Relaxed structures from a DFT study of the etch step (*O)2SiF2 + PF5(g) → (*O)SiF3 + *OPF4 (PF5 breaking the Si-O back bond; once the site has reacted with 1 HF) on amorphous SiO2 with 4.1 OH per nm²

They can include metastable forms, forms that only their symmetry keeps from distorting, and reference structures, such as a clean host or a free molecule. Many lattices were held, and may come from another functional. Learned potentials proposed many of the starting structures, and made any amorphous part.

A slab (7 F, 12 H, 59 O, 1 P and 29 Si atoms), relaxed in r2SCAN+rVV10 with the first 34 atoms held:
108
Lattice="12.0481 0 0 -0.1842 12.0409 0 0 0 27.5" pbc="T T F"
H 6.495 8.504 6
H 1.397 2.37 6.221
H 5.891 4.253 6.189
H 11.44 11.547 6.235
O 0.269 11.591 6.618
O 0.771 2.226 6.933
O 8.161 3.645 7.092
H 10.633 4.226 7.212
Si 6.606 3.958 7.436
Si 6.571 8.685 7.449
Si 0.771 0.764 7.654
O 7.192 10.182 7.743
H 2.94 4.14 7.884
Si 9.444 3.98 8.027
O 5.941 2.668 8.148
O 7.549 7.546 8.092
O 5.076 8.57 8.086
O 2.237 0.405 8.21
O 6.488 5.182 8.481
O 9.145 0.083 8.704
O 11.695 0.874 8.784
O 9.067 5.368 8.81
O 3.884 10.753 8.875
O 9.703 2.679 8.951
Si 7.654 6.183 8.968
Si 7.948 10.878 9
Si 3.326 0.06 9.347
Si 10.2 1.178 9.301
Si 4.285 9.267 9.312
O 8.806 9.659 9.647
O 2.968 8.441 9.835
O 6.863 11.426 10.101
O 5.329 9.28 10.562
O 2.308 11.819 10.685
Si 2.953 4.266 9.35
O 2.969 5.866 9.488
Si 5.348 2.515 9.645
O 4.479 1.149 9.657
O 4.323 3.706 10.001
O 1.723 3.575 10.186
O 7.356 6.471 10.527
O 6.602 2.637 10.647
Si 2.866 7.019 10.584
O 10.265 1.039 10.905
Si 9.271 9.53 11.196
O 1.451 6.796 11.346
O 10.817 9.91 11.394
O 4.168 7.029 11.565
Si 1.289 3.244 11.727
Si 7.158 11.563 11.707
O 11.727 3.063 11.784
O 9.009 8.053 11.771
O 9.043 3.155 11.884
Si 4.993 8.397 11.912
Si 10.368 2.211 12.03
Si 7.511 2.572 11.989
Si 7.697 7.118 11.957
O 8.375 10.559 12.073
Si 2.065 0.271 12.157
O 7.767 0.984 12.178
O 2.048 1.896 12.25
O 0.374 11.779 12.335
O 6.437 7.998 12.502
O 1.694 4.524 12.669
Si 11.628 10.426 12.689
Si 1.22 6.078 12.783
O 5.974 11.171 12.752
O 4.023 9.229 12.899
O 8.035 6.032 13.082
O 0.565 9.217 13.104
O 6.696 3.243 13.19
O 11.742 6.129 13.347
O 2.81 11.596 13.282
O 10.403 1.514 13.483
O 2.035 7.048 13.825
H 7.199 3.646 13.921
O 10.63 10.89 13.892
Si 3.442 10.276 13.988
Si 1.277 8.416 14.33
H 7.982 9.802 14.285
Si 6.142 11.033 14.374
Si 10.736 0.351 14.544
Si 8.275 6.132 14.685
O 7.148 9.806 14.776
Si 11.3 6.52 14.884
O 9.727 6.823 14.944
O 2.36 9.472 14.914
O 4.665 10.734 14.946
O 6.91 0.349 15.046
O 8.218 4.565 15.112
O 0.078 0.776 15.256
O 0.096 7.873 15.31
H 7.065 7.922 15.342
O 7.149 6.964 15.475
O 9.526 0.27 15.624
H 0.403 0.195 15.949
O 11.568 5.308 15.923
H 8.295 4.27 16.023
H 0.397 4.927 16.007
Si 8.059 0.64 16.13
F 7.984 2.165 16.525
F 9.696 9.434 16.502
F 11.653 10.419 16.816
F 7.608 11.863 17.448
P 10.523 9.771 17.752
F 11.561 8.768 18.281
F 10.364 11.133 18.456
F 9.414 9.146 18.678

A slab (7 F, 12 H, 59 O, 1 P and 29 Si atoms), relaxed in r2SCAN+rVV10 with the first 34 atoms held:
108
Lattice="12.0481 0 0 -0.1842 12.0409 0 0 0 27.5" pbc="T T F"
H 6.495 8.504 6
H 1.397 2.37 6.221
H 5.891 4.253 6.189
H 11.44 11.547 6.235
O 0.269 11.591 6.618
O 0.771 2.226 6.933
O 8.161 3.645 7.092
H 10.633 4.226 7.212
Si 6.606 3.958 7.436
Si 6.571 8.685 7.449
Si 0.771 0.764 7.654
O 7.192 10.182 7.743
H 2.94 4.14 7.884
Si 9.444 3.98 8.027
O 5.941 2.668 8.148
O 7.549 7.546 8.092
O 5.076 8.57 8.086
O 2.237 0.405 8.21
O 6.488 5.182 8.481
O 9.145 0.083 8.704
O 11.695 0.874 8.784
O 9.067 5.368 8.81
O 3.884 10.753 8.875
O 9.703 2.679 8.951
Si 7.654 6.183 8.968
Si 7.948 10.878 9
Si 3.326 0.06 9.347
Si 10.2 1.178 9.301
Si 4.285 9.267 9.312
O 8.806 9.659 9.647
O 2.968 8.441 9.835
O 6.863 11.426 10.101
O 5.329 9.28 10.562
O 2.308 11.819 10.685
Si 2.958 4.267 9.347
O 2.969 5.866 9.483
Si 5.348 2.516 9.645
O 4.478 1.151 9.659
O 4.33 3.712 10.001
O 1.734 3.559 10.176
O 7.342 6.467 10.528
Si 2.868 7.016 10.584
O 6.598 2.64 10.658
O 10.266 1.037 10.907
Si 9.263 9.528 11.2
O 1.457 6.783 11.347
O 10.814 9.884 11.407
O 4.179 7.023 11.555
Si 1.296 3.239 11.716
Si 7.153 11.554 11.713
O 11.729 3.075 11.765
O 8.999 8.046 11.756
O 9.055 3.154 11.879
Si 4.985 8.401 11.911
Si 10.383 2.216 12.017
Si 7.527 2.568 11.982
Si 7.68 7.132 11.952
O 8.383 10.574 12.059
Si 2.056 0.255 12.157
O 7.758 0.984 12.195
O 2.016 1.878 12.252
O 0.367 11.749 12.323
O 6.432 8.023 12.51
O 1.708 4.51 12.658
Si 11.637 10.389 12.694
Si 1.229 6.062 12.787
O 5.957 11.187 12.756
O 3.995 9.224 12.878
O 7.998 6.049 13.094
O 0.561 9.182 13.127
O 6.765 3.266 13.215
O 11.749 6.121 13.343
O 2.793 11.58 13.282
O 10.436 1.531 13.486
H 7.305 3.795 13.827
O 2.059 7.028 13.815
O 10.659 10.894 13.908
Si 3.419 10.252 13.984
F 4.243 2.193 14.191
Si 1.291 8.376 14.346
Si 6.047 11.279 14.393
Si 10.858 0.359 14.499
Si 8.258 6.275 14.685
O 6.362 0.787 14.898
Si 11.29 6.519 14.877
O 9.732 6.919 14.863
O 2.361 9.442 14.922
O 4.635 10.717 14.935
O 7.241 10.364 14.984
O 0.235 0.596 15.214
Si 5.254 1.862 15.341
O 8.215 4.755 15.284
O 0.131 7.82 15.336
H 7.159 8.148 15.299
H 8.057 10.791 15.276
O 7.156 7.188 15.421
O 9.628 0.276 15.645
H 0.446 1.465 15.566
F 5.915 3.189 15.867
O 11.586 5.303 15.902
H 7.609 4.551 16.003
H 10.906 4.632 16.021
F 10.366 2.302 16.439
F 4.408 1.311 16.545
P 9.327 1.137 16.911
F 8.224 2.222 16.943
F 8.272 0.071 17.426
F 10.166 0.95 18.189

A slab (7 F, 12 H, 59 O, 1 P and 29 Si atoms), relaxed in r2SCAN+rVV10 with the first 34 atoms held:
108
Lattice="12.0481 0 0 -0.1842 12.0409 0 0 0 27.5" pbc="T T F"
H 6.495 8.504 6
H 1.397 2.37 6.221
H 5.891 4.253 6.189
H 11.44 11.547 6.235
O 0.269 11.591 6.618
O 0.771 2.226 6.933
O 8.161 3.645 7.092
H 10.633 4.226 7.212
Si 6.606 3.958 7.436
Si 6.571 8.685 7.449
Si 0.771 0.764 7.654
O 7.192 10.182 7.743
H 2.94 4.14 7.884
Si 9.444 3.98 8.027
O 5.941 2.668 8.148
O 7.549 7.546 8.092
O 5.076 8.57 8.086
O 2.237 0.405 8.21
O 6.488 5.182 8.481
O 9.145 0.083 8.704
O 11.695 0.874 8.784
O 9.067 5.368 8.81
O 3.884 10.753 8.875
O 9.703 2.679 8.951
Si 7.654 6.183 8.968
Si 7.948 10.878 9
Si 3.326 0.06 9.347
Si 10.2 1.178 9.301
Si 4.285 9.267 9.312
O 8.806 9.659 9.647
O 2.968 8.441 9.835
O 6.863 11.426 10.101
O 5.329 9.28 10.562
O 2.308 11.819 10.685
Si 2.936 4.269 9.349
O 2.961 5.868 9.487
Si 5.34 2.522 9.645
O 4.48 1.15 9.658
O 4.302 3.702 10.002
O 1.698 3.592 10.185
O 7.352 6.48 10.527
Si 2.86 7.021 10.582
O 6.58 2.684 10.664
O 10.255 1.026 10.904
Si 9.296 9.548 11.191
O 1.442 6.799 11.34
O 10.857 9.873 11.376
O 4.16 7.034 11.566
Si 1.262 3.244 11.722
Si 7.169 11.539 11.715
O 11.705 3.052 11.794
O 8.998 8.078 11.769
O 9.038 3.125 11.905
Si 4.984 8.406 11.912
Si 10.36 2.177 12.045
Si 7.497 2.569 11.995
Si 7.696 7.142 11.95
O 8.46 10.633 12.036
Si 2.06 0.277 12.152
O 7.692 0.983 12.185
O 2.033 1.903 12.233
O 0.373 11.777 12.318
O 6.418 7.982 12.521
O 1.656 4.527 12.672
Si 11.659 10.403 12.671
Si 1.199 6.089 12.776
O 6.034 11.056 12.773
O 4.007 9.232 12.893
O 8.055 6.043 13.067
O 0.632 9.21 13.062
O 6.741 3.265 13.23
O 2.81 11.615 13.278
F 4.415 4.774 13.382
O 11.728 6.169 13.352
O 10.407 1.459 13.488
O 2.047 7.031 13.823
H 7.325 3.62 13.931
O 10.69 10.837 13.901
Si 3.455 10.3 13.981
F 3.808 2.869 14.349
Si 1.315 8.425 14.311
Si 6.193 10.96 14.409
Si 10.754 0.291 14.548
Si 8.338 6.141 14.655
P 4.239 4.298 14.826
Si 11.321 6.572 14.897
O 2.382 9.481 14.913
O 7.223 9.847 14.923
O 4.671 10.752 14.935
O 6.961 0.312 15.011
O 9.744 6.863 14.972
H 7.085 8.889 15.005
O 8.279 4.573 15.079
O 0.104 0.735 15.247
F 4.696 5.766 15.326
O 0.127 7.917 15.3
H 6.33 6.702 15.443
O 7.226 7.064 15.413
F 2.873 4.52 15.515
O 9.572 0.223 15.649
F 5.356 3.698 15.699
O 11.598 5.353 15.928
H 0.446 0.191 15.96
H 8.475 4.231 15.955
H 0.438 5.003 16.028
Si 8.095 0.618 16.102
F 8.044 2.175 16.399
F 7.593 11.954 17.469

A slab (7 F, 12 H, 59 O, 1 P and 29 Si atoms), relaxed in r2SCAN+rVV10 with the first 34 atoms held:
108
Lattice="12.0481 0 0 -0.1842 12.0409 0 0 0 27.5" pbc="T T F"
H 6.495 8.504 6
H 1.397 2.37 6.221
H 5.891 4.253 6.189
H 11.44 11.547 6.235
O 0.269 11.591 6.618
O 0.771 2.226 6.933
O 8.161 3.645 7.092
H 10.633 4.226 7.212
Si 6.606 3.958 7.436
Si 6.571 8.685 7.449
Si 0.771 0.764 7.654
O 7.192 10.182 7.743
H 2.94 4.14 7.884
Si 9.444 3.98 8.027
O 5.941 2.668 8.148
O 7.549 7.546 8.092
O 5.076 8.57 8.086
O 2.237 0.405 8.21
O 6.488 5.182 8.481
O 9.145 0.083 8.704
O 11.695 0.874 8.784
O 9.067 5.368 8.81
O 3.884 10.753 8.875
O 9.703 2.679 8.951
Si 7.654 6.183 8.968
Si 7.948 10.878 9
Si 3.326 0.06 9.347
Si 10.2 1.178 9.301
Si 4.285 9.267 9.312
O 8.806 9.659 9.647
O 2.968 8.441 9.835
O 6.863 11.426 10.101
O 5.329 9.28 10.562
O 2.308 11.819 10.685
Si 2.958 4.266 9.35
O 2.973 5.865 9.49
Si 5.35 2.513 9.644
O 4.478 1.149 9.658
O 4.327 3.705 10.004
O 1.727 3.57 10.181
O 7.356 6.471 10.526
O 6.61 2.63 10.639
Si 2.867 7.019 10.585
O 10.266 1.041 10.906
Si 9.267 9.531 11.198
O 1.451 6.79 11.343
O 10.812 9.912 11.398
O 4.167 7.031 11.569
Si 1.285 3.243 11.719
Si 7.154 11.566 11.708
O 11.723 3.073 11.775
O 9.009 8.054 11.771
O 9.045 3.153 11.894
Si 4.995 8.398 11.914
Si 10.372 2.21 12.033
Si 7.512 2.573 11.985
Si 7.701 7.116 11.956
O 8.365 10.556 12.074
Si 2.056 0.263 12.155
O 7.773 0.986 12.181
O 2.032 1.891 12.251
O 0.366 11.776 12.335
O 6.439 7.993 12.503
O 1.704 4.52 12.663
Si 11.623 10.421 12.696
Si 1.217 6.073 12.78
O 5.966 11.19 12.753
O 4.033 9.234 12.902
O 8.048 6.026 13.074
O 0.566 9.214 13.102
O 6.679 3.255 13.167
O 11.737 6.129 13.338
O 2.802 11.593 13.279
O 10.435 1.519 13.49
O 2.036 7.041 13.821
H 7.171 3.652 13.913
O 10.618 10.88 13.894
Si 3.438 10.275 13.99
Si 1.278 8.411 14.327
H 7.973 9.838 14.279
F 4.117 2.134 14.374
Si 6.129 11.058 14.378
Si 10.727 0.335 14.552
Si 8.273 6.105 14.681
O 7.143 9.837 14.777
Si 11.32 6.506 14.889
O 2.367 9.457 14.911
O 4.652 10.754 14.949
O 9.739 6.748 14.965
O 6.871 0.382 15.055
O 8.176 4.536 15.096
O 0.076 0.575 15.325
F 2.196 2.72 15.31
O 0.099 7.869 15.308
H 7.077 7.911 15.332
H 0.451 1.457 15.397
F 3.461 4.523 15.395
O 7.151 6.953 15.46
O 9.487 0.29 15.592
P 3.752 3.019 15.57
F 5.272 3.334 15.841
O 11.682 5.287 15.898
H 8.129 4.234 16.007
Si 8.036 0.659 16.131
H 0.536 5.215 16.217
F 7.974 2.185 16.531
F 3.621 2.38 16.964
F 7.574 11.893 17.45

A slab (7 F, 12 H, 59 O, 1 P and 29 Si atoms), relaxed in r2SCAN+rVV10 with the first 34 atoms held:
108
Lattice="12.0481 0 0 -0.1842 12.0409 0 0 0 27.5" pbc="T T F"
H 6.495 8.504 6
H 1.397 2.37 6.221
H 5.891 4.253 6.189
H 11.44 11.547 6.235
O 0.269 11.591 6.618
O 0.771 2.226 6.933
O 8.161 3.645 7.092
H 10.633 4.226 7.212
Si 6.606 3.958 7.436
Si 6.571 8.685 7.449
Si 0.771 0.764 7.654
O 7.192 10.182 7.743
H 2.94 4.14 7.884
Si 9.444 3.98 8.027
O 5.941 2.668 8.148
O 7.549 7.546 8.092
O 5.076 8.57 8.086
O 2.237 0.405 8.21
O 6.488 5.182 8.481
O 9.145 0.083 8.704
O 11.695 0.874 8.784
O 9.067 5.368 8.81
O 3.884 10.753 8.875
O 9.703 2.679 8.951
Si 7.654 6.183 8.968
Si 7.948 10.878 9
Si 3.326 0.06 9.347
Si 10.2 1.178 9.301
Si 4.285 9.267 9.312
O 8.806 9.659 9.647
O 2.968 8.441 9.835
O 6.863 11.426 10.101
O 5.329 9.28 10.562
O 2.308 11.819 10.685
Si 2.954 4.267 9.352
O 2.973 5.867 9.489
Si 5.349 2.516 9.644
O 4.48 1.149 9.659
O 4.324 3.705 10.002
O 1.727 3.576 10.193
O 7.357 6.473 10.525
O 6.61 2.641 10.637
Si 2.866 7.019 10.587
O 10.266 1.03 10.905
Si 9.272 9.537 11.197
O 1.454 6.786 11.349
O 10.817 9.919 11.4
O 4.169 7.032 11.568
Si 1.296 3.244 11.735
Si 7.157 11.569 11.706
O 11.736 3.045 11.798
O 9.009 8.061 11.771
O 9.06 3.151 11.877
Si 4.995 8.399 11.915
Si 10.375 2.196 12.033
Si 7.523 2.582 11.976
Si 7.7 7.123 11.953
O 8.38 10.571 12.073
Si 2.066 0.273 12.156
O 7.759 0.993 12.179
O 2.063 1.899 12.258
O 0.369 11.797 12.336
O 6.441 8.002 12.502
O 1.694 4.523 12.679
Si 11.64 10.431 12.689
Si 1.216 6.078 12.793
O 5.975 11.176 12.751
O 4.035 9.23 12.91
O 8.036 6.031 13.074
O 0.596 9.233 13.085
O 6.72 3.283 13.166
O 11.73 6.148 13.337
O 2.806 11.586 13.271
O 10.389 1.498 13.488
O 2.037 7.055 13.822
H 7.226 3.695 13.887
O 10.654 10.876 13.911
Si 3.442 10.279 13.991
F 4.389 1.928 14.33
Si 1.286 8.423 14.322
H 7.982 9.816 14.306
Si 6.136 11.044 14.374
Si 10.715 0.336 14.556
Si 8.273 6.158 14.676
O 7.142 9.823 14.788
Si 11.297 6.565 14.875
O 9.718 6.87 14.901
O 2.363 9.477 14.92
O 4.659 10.754 14.949
O 6.882 0.371 15.046
O 8.278 4.598 15.153
O 0.031 0.808 15.284
O 0.087 7.913 15.293
H 7.027 7.918 15.34
O 7.128 6.962 15.465
O 9.487 0.238 15.611
F 5.256 3.43 15.712
P 4.116 2.333 15.785
F 2.981 1.223 15.886
H 11.305 4.549 15.858
O 11.722 5.412 15.929
H 0.449 0.271 15.961
H 7.944 4.35 16.02
Si 8.037 0.649 16.132
F 3.072 3.426 16.077
F 7.997 2.184 16.492
F 4.861 1.652 16.955
F 7.555 11.91 17.461

A slab (7 F, 12 H, 59 O, 1 P and 29 Si atoms), relaxed in r2SCAN+rVV10 with the first 34 atoms held:
108
Lattice="12.0481 0 0 -0.1842 12.0409 0 0 0 27.5" pbc="T T F"
H 6.495 8.504 6
H 1.397 2.37 6.221
H 5.891 4.253 6.189
H 11.44 11.547 6.235
O 0.269 11.591 6.618
O 0.771 2.226 6.933
O 8.161 3.645 7.092
H 10.633 4.226 7.212
Si 6.606 3.958 7.436
Si 6.571 8.685 7.449
Si 0.771 0.764 7.654
O 7.192 10.182 7.743
H 2.94 4.14 7.884
Si 9.444 3.98 8.027
O 5.941 2.668 8.148
O 7.549 7.546 8.092
O 5.076 8.57 8.086
O 2.237 0.405 8.21
O 6.488 5.182 8.481
O 9.145 0.083 8.704
O 11.695 0.874 8.784
O 9.067 5.368 8.81
O 3.884 10.753 8.875
O 9.703 2.679 8.951
Si 7.654 6.183 8.968
Si 7.948 10.878 9
Si 3.326 0.06 9.347
Si 10.2 1.178 9.301
Si 4.285 9.267 9.312
O 8.806 9.659 9.647
O 2.968 8.441 9.835
O 6.863 11.426 10.101
O 5.329 9.28 10.562
O 2.308 11.819 10.685
Si 2.955 4.265 9.35
O 2.971 5.865 9.488
Si 5.35 2.515 9.645
O 4.479 1.149 9.657
O 4.325 3.706 10.002
O 1.725 3.574 10.184
O 7.357 6.471 10.527
O 6.606 2.635 10.644
Si 2.867 7.019 10.583
O 10.264 1.038 10.905
Si 9.267 9.53 11.197
O 1.45 6.797 11.341
O 10.812 9.914 11.394
O 4.166 7.03 11.567
Si 1.288 3.244 11.724
Si 7.153 11.563 11.708
O 11.726 3.064 11.779
O 9.008 8.054 11.775
O 9.044 3.152 11.889
Si 4.991 8.398 11.913
Si 10.37 2.209 12.031
Si 7.511 2.57 11.989
Si 7.697 7.117 11.958
O 8.368 10.555 12.076
Si 2.062 0.272 12.156
O 7.767 0.982 12.179
O 2.047 1.897 12.25
O 0.371 11.783 12.332
O 6.436 7.997 12.503
O 1.694 4.525 12.665
Si 11.625 10.43 12.687
Si 1.215 6.078 12.777
O 5.967 11.174 12.751
O 4.022 9.23 12.9
O 8.035 6.03 13.082
O 0.566 9.22 13.095
O 6.69 3.241 13.185
O 11.735 6.13 13.336
O 2.805 11.597 13.282
O 10.414 1.513 13.484
O 2.028 7.046 13.823
H 7.189 3.646 13.919
O 10.63 10.89 13.893
Si 3.437 10.276 13.987
Si 1.272 8.417 14.322
H 7.961 9.794 14.265
Si 6.133 11.035 14.374
Si 10.737 0.35 14.548
Si 8.271 6.12 14.687
O 7.137 9.805 14.771
Si 11.302 6.514 14.876
O 2.354 9.47 14.912
O 4.655 10.739 14.948
O 6.903 0.349 15.047
O 9.727 6.799 14.953
O 8.207 4.551 15.109
O 0.078 0.766 15.267
O 0.083 7.879 15.298
H 7.064 7.912 15.345
O 7.148 6.955 15.477
O 9.52 0.278 15.621
O 11.599 5.306 15.912
H 0.389 0.19 15.971
H 8.25 4.254 16.021
H 0.439 4.955 16.004
Si 8.052 0.632 16.132
F 9.691 9.405 16.41
F 7.968 2.153 16.544
F 11.572 10.443 16.926
F 7.603 11.839 17.44
P 10.466 9.597 17.723
F 11.561 8.61 18.158
F 9.38 8.762 18.5
F 10.189 10.825 18.607

A slab (7 F, 12 H, 59 O, 1 P and 29 Si atoms), relaxed in r2SCAN+rVV10 with the first 34 atoms held:
108
Lattice="12.0481 0 0 -0.1842 12.0409 0 0 0 27.5" pbc="T T F"
H 6.495 8.504 6
H 1.397 2.37 6.221
H 5.891 4.253 6.189
H 11.44 11.547 6.235
O 0.269 11.591 6.618
O 0.771 2.226 6.933
O 8.161 3.645 7.092
H 10.633 4.226 7.212
Si 6.606 3.958 7.436
Si 6.571 8.685 7.449
Si 0.771 0.764 7.654
O 7.192 10.182 7.743
H 2.94 4.14 7.884
Si 9.444 3.98 8.027
O 5.941 2.668 8.148
O 7.549 7.546 8.092
O 5.076 8.57 8.086
O 2.237 0.405 8.21
O 6.488 5.182 8.481
O 9.145 0.083 8.704
O 11.695 0.874 8.784
O 9.067 5.368 8.81
O 3.884 10.753 8.875
O 9.703 2.679 8.951
Si 7.654 6.183 8.968
Si 7.948 10.878 9
Si 3.326 0.06 9.347
Si 10.2 1.178 9.301
Si 4.285 9.267 9.312
O 8.806 9.659 9.647
O 2.968 8.441 9.835
O 6.863 11.426 10.101
O 5.329 9.28 10.562
O 2.308 11.819 10.685
Si 2.96 4.268 9.346
O 2.964 5.866 9.481
Si 5.348 2.517 9.647
O 4.476 1.153 9.659
O 4.332 3.715 10
O 1.738 3.556 10.171
O 7.341 6.468 10.528
Si 2.866 7.016 10.582
O 6.594 2.64 10.665
O 10.269 1.035 10.907
Si 9.256 9.53 11.202
O 1.454 6.784 11.344
O 10.805 9.891 11.414
O 4.178 7.019 11.551
Si 1.295 3.239 11.71
Si 7.146 11.554 11.714
O 11.727 3.087 11.75
O 8.995 8.047 11.757
O 9.057 3.155 11.867
Si 4.98 8.4 11.909
Si 10.386 2.222 12.008
Si 7.531 2.568 11.984
Si 7.676 7.134 11.952
O 8.372 10.57 12.062
Si 2.055 0.252 12.157
O 7.758 0.982 12.198
O 2.001 1.874 12.25
O 0.369 11.741 12.328
O 6.426 8.022 12.51
O 1.708 4.509 12.652
Si 11.626 10.391 12.704
O 5.942 11.19 12.745
Si 1.225 6.06 12.783
O 3.976 9.219 12.866
O 7.998 6.053 13.094
O 0.537 9.174 13.138
O 6.792 3.269 13.227
O 11.745 6.113 13.341
O 2.796 11.583 13.286
O 10.447 1.545 13.479
H 7.335 3.798 13.839
O 2.052 7.025 13.814
F 4.299 2.294 13.901
O 10.653 10.91 13.916
Si 3.411 10.243 13.981
Si 1.28 8.369 14.349
Si 6.023 11.301 14.383
Si 10.861 0.378 14.5
Si 8.245 6.276 14.688
O 6.276 0.821 14.858
Si 11.292 6.498 14.88
O 9.732 6.882 14.881
O 2.35 9.437 14.919
O 4.635 10.688 14.93
O 7.245 10.439 14.99
O 0.238 0.609 15.216
Si 5.149 1.922 15.163
O 8.156 4.757 15.283
O 0.126 7.803 15.343
H 7.179 8.171 15.304
H 8.052 10.887 15.273
O 7.158 7.212 15.417
O 9.629 0.319 15.645
H 0.466 1.477 15.562
F 5.779 3.208 15.812
O 11.608 5.276 15.892
H 7.546 4.57 16.003
H 10.934 4.601 16.018
F 4.125 1.374 16.224
F 10.334 2.388 16.358
F 8.186 2.292 16.846
P 9.308 1.228 16.874
F 8.272 0.167 17.432
F 10.145 1.114 18.162

A slab (7 F, 12 H, 59 O, 1 P and 29 Si atoms), relaxed in r2SCAN+rVV10 with the first 34 atoms held:
108
Lattice="12.0481 0 0 -0.1842 12.0409 0 0 0 27.5" pbc="T T F"
H 6.495 8.504 6
H 1.397 2.37 6.221
H 5.891 4.253 6.189
H 11.44 11.547 6.235
O 0.269 11.591 6.618
O 0.771 2.226 6.933
O 8.161 3.645 7.092
H 10.633 4.226 7.212
Si 6.606 3.958 7.436
Si 6.571 8.685 7.449
Si 0.771 0.764 7.654
O 7.192 10.182 7.743
H 2.94 4.14 7.884
Si 9.444 3.98 8.027
O 5.941 2.668 8.148
O 7.549 7.546 8.092
O 5.076 8.57 8.086
O 2.237 0.405 8.21
O 6.488 5.182 8.481
O 9.145 0.083 8.704
O 11.695 0.874 8.784
O 9.067 5.368 8.81
O 3.884 10.753 8.875
O 9.703 2.679 8.951
Si 7.654 6.183 8.968
Si 7.948 10.878 9
Si 3.326 0.06 9.347
Si 10.2 1.178 9.301
Si 4.285 9.267 9.312
O 8.806 9.659 9.647
O 2.968 8.441 9.835
O 6.863 11.426 10.101
O 5.329 9.28 10.562
O 2.308 11.819 10.685
Si 2.959 4.267 9.348
O 2.97 5.866 9.484
Si 5.348 2.516 9.645
O 4.478 1.151 9.659
O 4.33 3.711 10.001
O 1.734 3.56 10.177
O 7.342 6.467 10.528
Si 2.868 7.017 10.584
O 6.599 2.638 10.657
O 10.266 1.038 10.907
Si 9.263 9.528 11.2
O 1.456 6.783 11.346
O 10.814 9.885 11.407
O 4.178 7.025 11.557
Si 1.296 3.24 11.717
Si 7.153 11.554 11.714
O 11.729 3.076 11.766
O 8.999 8.046 11.756
O 9.054 3.155 11.882
Si 4.986 8.402 11.912
Si 10.382 2.217 12.018
Si 7.525 2.568 11.983
Si 7.681 7.132 11.952
O 8.382 10.574 12.059
Si 2.056 0.257 12.156
O 7.76 0.984 12.195
O 2.018 1.88 12.253
O 0.367 11.752 12.322
O 6.433 8.023 12.51
O 1.708 4.511 12.658
Si 11.638 10.39 12.692
Si 1.229 6.064 12.787
O 5.958 11.191 12.758
O 3.999 9.226 12.881
O 7.998 6.048 13.094
O 0.564 9.185 13.123
O 6.755 3.263 13.212
O 11.749 6.123 13.342
O 2.793 11.581 13.281
O 10.437 1.532 13.487
H 7.29 3.793 13.827
O 2.059 7.03 13.815
O 10.661 10.894 13.907
Si 3.42 10.255 13.984
F 4.209 2.164 14.287
Si 1.292 8.379 14.344
Si 6.049 11.28 14.396
Si 10.86 0.359 14.499
Si 8.258 6.276 14.685
O 6.371 0.785 14.908
Si 11.289 6.523 14.875
O 9.732 6.922 14.861
O 2.362 9.444 14.921
O 4.634 10.724 14.937
O 7.24 10.359 14.983
O 0.238 0.597 15.213
O 8.217 4.758 15.286
O 0.13 7.824 15.333
H 7.16 8.15 15.297
H 8.056 10.784 15.278
Si 5.27 1.848 15.395
O 7.156 7.19 15.42
O 9.631 0.274 15.644
H 0.45 1.466 15.563
F 5.933 3.189 15.88
O 11.587 5.307 15.9
H 7.616 4.554 16.01
H 10.906 4.637 16.018
F 10.367 2.3 16.442
F 4.49 1.293 16.64
P 9.33 1.133 16.912
F 8.226 2.216 16.948
F 8.277 0.064 17.426
F 10.17 0.944 18.189

A slab (7 F, 12 H, 59 O, 1 P and 29 Si atoms), relaxed in r2SCAN+rVV10 with the first 34 atoms held:
108
Lattice="12.0481 0 0 -0.1842 12.0409 0 0 0 27.5" pbc="T T F"
H 6.495 8.504 6
H 1.397 2.37 6.221
H 5.891 4.253 6.189
H 11.44 11.547 6.235
O 0.269 11.591 6.618
O 0.771 2.226 6.933
O 8.161 3.645 7.092
H 10.633 4.226 7.212
Si 6.606 3.958 7.436
Si 6.571 8.685 7.449
Si 0.771 0.764 7.654
O 7.192 10.182 7.743
H 2.94 4.14 7.884
Si 9.444 3.98 8.027
O 5.941 2.668 8.148
O 7.549 7.546 8.092
O 5.076 8.57 8.086
O 2.237 0.405 8.21
O 6.488 5.182 8.481
O 9.145 0.083 8.704
O 11.695 0.874 8.784
O 9.067 5.368 8.81
O 3.884 10.753 8.875
O 9.703 2.679 8.951
Si 7.654 6.183 8.968
Si 7.948 10.878 9
Si 3.326 0.06 9.347
Si 10.2 1.178 9.301
Si 4.285 9.267 9.312
O 8.806 9.659 9.647
O 2.968 8.441 9.835
O 6.863 11.426 10.101
O 5.329 9.28 10.562
O 2.308 11.819 10.685
Si 2.95 4.263 9.351
O 2.959 5.863 9.485
Si 5.35 2.517 9.649
O 4.48 1.15 9.657
O 4.324 3.708 10.001
O 1.724 3.566 10.189
O 7.35 6.477 10.525
Si 2.868 7.016 10.582
O 6.597 2.639 10.665
O 10.259 1.032 10.906
Si 9.263 9.532 11.198
O 1.457 6.793 11.35
O 10.807 9.916 11.399
O 4.181 7.018 11.55
Si 1.292 3.235 11.732
Si 7.142 11.561 11.704
O 11.73 3.042 11.795
O 9.007 8.055 11.768
O 9.047 3.141 11.902
Si 4.989 8.394 11.907
Si 10.37 2.194 12.04
Si 7.512 2.566 12.006
Si 7.69 7.128 11.954
O 8.361 10.558 12.078
Si 2.071 0.266 12.161
O 7.755 0.977 12.192
O 2.054 1.89 12.254
O 0.378 11.771 12.333
O 6.437 8.017 12.507
O 1.69 4.519 12.668
Si 11.643 10.41 12.684
O 5.935 11.177 12.719
Si 1.216 6.071 12.785
O 3.99 9.21 12.874
O 8.023 6.042 13.08
O 0.581 9.198 13.078
O 6.723 3.24 13.227
O 11.736 6.136 13.345
O 2.815 11.587 13.284
O 10.402 1.48 13.49
O 2.037 7.033 13.83
H 7.244 3.722 13.899
O 10.667 10.876 13.913
Si 3.428 10.248 13.978
H 8.017 10.116 14.198
Si 1.275 8.402 14.321
Si 6.078 11.166 14.353
Si 10.842 0.348 14.534
Si 8.256 6.199 14.683
O 7.266 10.154 14.809
O 6.501 0.619 14.933
Si 11.289 6.538 14.881
O 9.72 6.858 14.918
O 2.345 9.463 14.911
O 4.656 10.671 14.938
F 4.408 2.185 15.14
O 0.211 0.805 15.162
O 8.158 4.652 15.166
O 0.09 7.886 15.3
O 7.144 7.091 15.433
H 7.157 8.055 15.366
O 9.634 0.323 15.68
H 0.543 0.295 15.907
Si 5.662 1.598 15.875
O 11.553 5.326 15.918
H 7.89 4.418 16.058
H 0.403 5.049 16.114
F 6.565 2.793 16.354
F 10.855 11.072 16.963
P 9.376 11.738 17.105
F 5.145 0.868 17.163
F 8.109 0.299 17.345
F 8.822 10.321 17.361
F 10.086 0.498 18.318
